Relaxed point defects in Zr14N19 (C2/m)

Each is one defect in a periodic cell, named by the atoms that it adds and removes. Nearby atoms may have rearranged, and its site needn't be the most stable one. Unless it was free, the lattice is the bulk crystal's, which may come from another functional.

One interstitial H atom (HN38Zr28), relaxed in r2SCAN with the lattice free:
67
Lattice="-5.3675 1.6267 -0.0017 0.0001 6.5072 -0.0005 -0.4316 8.1358 -25.8806" pbc="T T T"
N -5.738 9.759 -25.699
Zr -1.908 9.795 -25.219
Zr -1.889 12.967 -25.197
H -5.254 9.767 -24.784
N -3.242 11.385 -24.733
N -3.229 14.635 -24.745
N -1.709 9.756 -23.004
N -1.702 13.006 -23.006
Zr -3.035 8.128 -22.673
Zr -3.037 11.383 -22.651
N -4.468 9.755 -21.745
N -4.463 13.008 -21.727
Zr -0.544 9.755 -21.169
Zr -0.54 13.008 -21.167
N -1.999 8.128 -20.551
N -2.002 11.382 -20.553
Zr -3.411 9.754 -19.667
Zr -3.411 13.01 -19.671
N -4.762 8.13 -19.301
N -4.763 11.379 -19.301
N -3.277 6.501 -17.537
N -3.274 9.755 -17.538
Zr -4.622 8.128 -17.187
Zr -4.622 11.382 -17.189
N -0.667 8.128 -16.276
N -0.667 11.382 -16.276
Zr -2.119 6.502 -15.686
Zr -2.12 9.756 -15.686
N -3.572 8.129 -15.091
N -3.572 11.382 -15.091
Zr -4.985 6.502 -14.191
Zr -4.985 9.755 -14.191
N -0.964 6.501 -13.831
N -0.963 9.756 -13.831
N -4.844 6.502 -12.069
N -4.844 9.755 -12.069
Zr -0.823 6.502 -11.709
Zr -0.823 9.756 -11.71
N -2.236 4.876 -10.809
N -2.235 8.129 -10.809
Zr -3.688 6.502 -10.214
Zr -3.688 9.756 -10.214
N -5.14 4.875 -9.624
N -5.14 8.129 -9.624
Zr -1.186 4.875 -8.712
Zr -1.186 8.129 -8.714
N -2.532 6.502 -8.362
N -2.531 9.756 -8.363
N -1.044 4.876 -6.6
N -1.045 8.128 -6.599
Zr -2.396 3.247 -6.23
Zr -2.395 6.504 -6.233
N -3.804 4.875 -5.342
N -3.809 8.13 -5.348
Zr -5.267 3.248 -4.734
Zr -5.263 6.503 -4.734
N -1.345 3.25 -4.169
N -1.342 6.502 -4.163
Zr -2.765 4.875 -3.252
Zr -2.768 8.128 -3.224
N -4.106 3.253 -2.891
N -4.098 6.499 -2.894
N -2.594 1.622 -1.156
N -2.581 4.872 -1.158
Zr -3.947 3.296 -0.717
Zr -3.924 6.458 -0.693
N -0.015 3.248 -0.03
